Relaxed point defects in Al4AsP3 (Pmn21)

Each is one defect in a periodic cell, named by the atoms that it adds and removes. Nearby atoms may have rearranged, and its site needn't be the most stable one. Unless it was free, the lattice is the bulk crystal's, which may come from another functional.

As in place of one Al atom (Al79As21P60, charge +2), relaxed in r2SCAN:
160
Lattice="-15.6085 0 0 -7.8043 -6.7539 12.8191 -7.8043 13.5077 6.4096" pbc="T T T"
P -11.708 -1.166 2.414
P -3.902 -1.15 2.401
As -15.606 -1.136 2.41
As -7.805 -1.123 2.4
P -17.58 2.264 2.41
P -13.65 2.25 2.389
P -9.742 2.264 2.412
P -5.848 2.255 2.399
Al -11.649 1.077 3.134
Al -3.918 1.097 3.153
Al -15.664 1.155 3.218
Al -7.785 1.173 3.234
Al -17.615 4.488 3.245
Al -13.617 4.54 3.215
Al -9.779 4.489 3.246
Al -5.811 4.479 3.229
P -17.553 -2.251 5.611
P -13.662 -2.261 5.611
P -5.857 -2.255 5.608
P -9.751 -2.25 5.614
As -19.512 1.123 5.607
As -11.722 1.135 5.583
P -7.804 1.148 5.61
P -15.599 1.157 5.589
P -17.559 4.505 5.613
P -13.663 4.505 5.588
P -9.748 4.504 5.614
P -5.857 4.506 5.606
As -19.507 7.877 5.602
P -15.609 7.914 5.606
As -11.706 7.888 5.605
P -7.807 7.901 5.604
P -21.468 11.236 5.597
P -17.565 11.278 5.601
P -13.661 11.261 5.607
P -9.74 11.274 5.603
Al -15.604 -1.107 6.342
Al -7.801 -1.109 6.348
Al -15.616 5.655 6.349
Al -19.511 -1.185 6.423
Al -11.711 -1.182 6.419
Al -17.521 2.281 6.426
Al -13.701 2.289 6.431
Al -9.713 2.281 6.424
Al -5.894 2.285 6.428
Al -19.514 5.574 6.437
Al -11.7 5.578 6.428
Al -7.8 5.648 6.358
Al -21.503 9.005 6.436
Al -17.525 9.036 6.432
Al -13.698 9.038 6.435
Al -9.708 9.034 6.433
Al -11.705 12.317 6.436
Al -15.606 12.396 6.359
Al -7.781 12.353 6.382
Al -19.536 12.258 6.466
P -17.557 -4.499 8.814
P -13.653 -4.501 8.812
P -9.764 -4.499 8.815
P -5.851 -4.502 8.792
P -19.509 -1.145 8.814
As -15.607 -1.115 8.8
P -11.708 -1.14 8.8
As -7.805 -1.118 8.818
P -9.761 2.25 8.805
P -21.458 2.256 8.807
P -17.563 2.252 8.807
P -13.654 2.258 8.806
P -19.512 5.609 8.814
As -15.607 5.629 8.806
P -11.708 5.605 8.807
As -7.803 5.634 8.812
P -21.459 8.999 8.814
P -17.563 9.007 8.811
P -13.654 9.01 8.816
P -9.76 9.009 8.811
Al -19.514 1.117 9.544
Al -11.706 7.86 9.547
Al -21.419 -2.285 9.573
Al -17.591 -2.27 9.616
Al -13.616 -2.274 9.623
Al -9.803 -2.271 9.617
Al -11.708 1.112 9.551
Al -15.608 1.189 9.631
Al -7.801 1.194 9.627
Al -21.42 4.48 9.632
Al -17.602 4.479 9.629
Al -13.616 4.482 9.634
Al -9.794 4.477 9.627
Al -23.417 7.935 9.639
Al -19.507 7.861 9.559
Al -15.608 7.933 9.627
Al -17.583 11.217 9.644
Al -13.616 11.23 9.634
Al -9.81 11.22 9.642
Al -21.422 11.208 9.652
As -19.484 -5.645 12.002
P -15.618 -5.613 12.012
As -11.69 -5.644 12.007
P -7.794 -5.588 12.024
P -21.462 -2.274 12.024
P -13.659 -2.254 12.006
P -17.54 -2.244 12.003
P -9.764 -2.246 12.003
P -23.403 1.132 12.01
As -19.53 1.1 12.006
P -15.606 1.145 12.01
As -11.71 1.119 12.008
P -25.354 4.488 12.012
P -21.466 4.491 12.012
P -17.562 4.485 12.015
P -13.662 4.499 12.017
P -23.413 7.897 12.019
As -19.508 7.872 12.018
P -15.615 7.892 12.012
As -11.699 7.867 12.01
As -21.488 -4.485 12.832
Al -13.694 -4.47 12.839
Al -11.722 -1.174 12.845
Al -23.468 -1.1 12.788
Al -15.589 -1.098 12.765
Al -25.327 2.266 12.838
Al -21.506 2.277 12.844
Al -17.518 2.263 12.839
Al -13.699 2.278 12.836
Al -23.41 5.639 12.751
Al -19.514 5.563 12.832
Al -15.613 5.636 12.752
Al -11.702 5.56 12.828
Al -25.321 9.029 12.83
Al -21.501 9.02 12.839
Al -17.52 9.029 12.832
Al -13.699 9.021 12.799
Al -17.467 -4.424 12.873
Al -9.755 -4.432 12.868
Al -19.454 -1.179 12.871
As -23.428 -1.113 15.226
P -19.494 -1.137 15.231
As -15.605 -1.119 15.219
P -11.709 -1.143 15.222
P -25.369 2.256 15.22
P -21.458 2.258 15.22
P -17.563 2.257 15.22
P -13.655 2.251 15.218
P -27.314 5.603 15.221
As -23.411 5.63 15.211
P -19.513 5.604 15.213
As -15.611 5.63 15.226
Al -27.319 7.866 15.883
Al -27.315 1.113 15.966
Al -19.509 1.132 15.973
Al -15.609 1.187 16.045
Al -25.396 4.48 16.035
Al -21.42 4.482 16.044
Al -17.608 4.48 16.038
Al -13.617 4.469 16.029
Al -23.406 7.928 16.035
Al -19.514 7.854 15.954
Al -15.604 7.942 15.984
Al -23.412 1.207 16.05

P in place of one Al atom (Al79As20P61, charge +2), relaxed in r2SCAN:
160
Lattice="-15.6085 0 0 -7.8043 -6.7539 12.8191 -7.8043 13.5077 6.4096" pbc="T T T"
P -13.655 2.253 2.268
P -11.708 -1.166 2.409
P -3.902 -1.151 2.396
As -15.607 -1.137 2.407
As -7.805 -1.124 2.395
P -17.583 2.265 2.405
P -9.742 2.264 2.407
P -5.848 2.255 2.396
Al -11.662 1.084 3.103
Al -3.919 1.095 3.151
Al -15.656 1.162 3.189
Al -7.785 1.171 3.231
Al -17.617 4.488 3.24
Al -13.619 4.53 3.184
Al -9.779 4.489 3.241
Al -5.812 4.479 3.226
P -17.553 -2.252 5.611
P -13.662 -2.263 5.607
P -9.752 -2.251 5.614
P -5.858 -2.256 5.603
As -19.511 1.12 5.606
As -11.728 1.139 5.558
P -7.804 1.145 5.608
P -15.592 1.162 5.566
P -17.56 4.505 5.608
P -13.662 4.501 5.563
P -9.747 4.504 5.608
P -5.857 4.507 5.604
As -19.507 7.879 5.598
P -15.611 7.919 5.601
As -11.703 7.893 5.6
P -7.807 7.903 5.6
P -21.467 11.235 5.593
P -17.574 11.292 5.598
P -13.66 11.265 5.603
P -9.727 11.29 5.601
Al -15.602 -1.103 6.331
Al -7.8 -1.112 6.349
Al -15.614 5.654 6.338
Al -19.513 -1.188 6.425
Al -11.713 -1.177 6.408
Al -17.517 2.279 6.416
Al -13.7 2.292 6.422
Al -9.718 2.278 6.414
Al -5.894 2.285 6.425
Al -19.514 5.575 6.434
Al -11.701 5.578 6.415
Al -7.801 5.65 6.355
Al -21.503 9.005 6.434
Al -17.529 9.044 6.427
Al -13.698 9.04 6.43
Al -9.703 9.044 6.428
Al -11.701 12.32 6.432
Al -15.608 12.398 6.354
Al -7.764 12.373 6.38
Al -19.548 12.277 6.462
P -17.564 -4.503 8.82
P -13.652 -4.504 8.811
P -9.754 -4.503 8.822
P -5.85 -4.505 8.769
P -19.517 -1.153 8.82
As -15.608 -1.114 8.791
P -11.708 -1.139 8.791
As -7.797 -1.125 8.823
P -17.564 2.248 8.8
P -9.76 2.246 8.798
P -21.458 2.254 8.804
P -13.655 2.259 8.799
P -19.512 5.609 8.812
As -15.607 5.627 8.796
P -11.708 5.602 8.797
As -7.803 5.634 8.809
P -21.459 8.999 8.812
P -17.565 9.009 8.806
P -13.654 9.009 8.811
P -9.758 9.009 8.806
Al -19.515 1.112 9.541
Al -11.708 1.113 9.545
Al -11.705 7.858 9.538
Al -21.42 -2.307 9.586
Al -17.591 -2.271 9.611
Al -13.616 -2.273 9.614
Al -9.803 -2.27 9.611
Al -15.608 1.188 9.625
Al -7.799 1.189 9.624
Al -21.421 4.478 9.628
Al -17.601 4.476 9.623
Al -13.616 4.482 9.629
Al -9.795 4.474 9.621
Al -23.417 7.935 9.637
Al -19.506 7.861 9.558
Al -15.61 7.931 9.619
Al -21.422 11.208 9.648
Al -17.582 11.218 9.643
Al -13.617 11.23 9.629
Al -9.812 11.219 9.641
As -19.565 -5.597 12.03
P -15.629 -5.611 12.009
As -11.677 -5.64 12.006
P -13.66 -2.255 11.998
P -17.536 -2.243 11.997
P -9.769 -2.243 11.997
P -23.397 1.113 12.007
As -19.536 1.079 12.004
P -15.606 1.145 12.005
As -11.711 1.119 12.002
P -25.353 4.481 12.008
P -21.466 4.484 12.009
P -17.562 4.478 12.011
P -13.662 4.499 12.015
P -23.413 7.895 12.019
As -19.507 7.87 12.017
P -15.619 7.888 12.004
As -11.695 7.863 12.002
P -7.706 -5.534 12.057
P -21.466 -2.375 12.054
Al -23.41 5.635 12.747
P -21.493 -4.478 12.822
Al -13.694 -4.47 12.834
Al -11.726 -1.173 12.841
Al -23.464 -1.123 12.786
Al -15.587 -1.098 12.761
Al -25.322 2.257 12.834
Al -21.505 2.27 12.839
Al -17.523 2.253 12.835
Al -13.7 2.277 12.832
Al -19.513 5.559 12.828
Al -15.614 5.635 12.753
Al -11.7 5.558 12.828
Al -25.322 9.026 12.832
Al -21.501 9.018 12.837
Al -17.518 9.027 12.834
Al -13.699 9.016 12.781
Al -17.485 -4.422 12.869
Al -9.735 -4.425 12.865
Al -19.46 -1.204 12.868
As -23.431 -1.111 15.223
P -19.494 -1.138 15.226
As -15.605 -1.118 15.215
P -11.711 -1.143 15.218
P -25.37 2.259 15.217
P -21.458 2.259 15.215
P -17.563 2.26 15.217
P -13.655 2.253 15.214
P -27.316 5.61 15.224
As -23.411 5.629 15.207
P -19.512 5.605 15.209
As -15.609 5.641 15.231
Al -27.332 7.873 15.896
Al -27.316 1.114 15.962
Al -19.509 1.133 15.968
Al -23.413 1.21 16.046
Al -15.609 1.188 16.041
Al -25.398 4.484 16.033
Al -21.42 4.483 16.04
Al -17.606 4.484 16.036
Al -13.617 4.471 16.026
Al -23.407 7.927 16.034
Al -19.511 7.853 15.954
Al -15.587 7.952 16
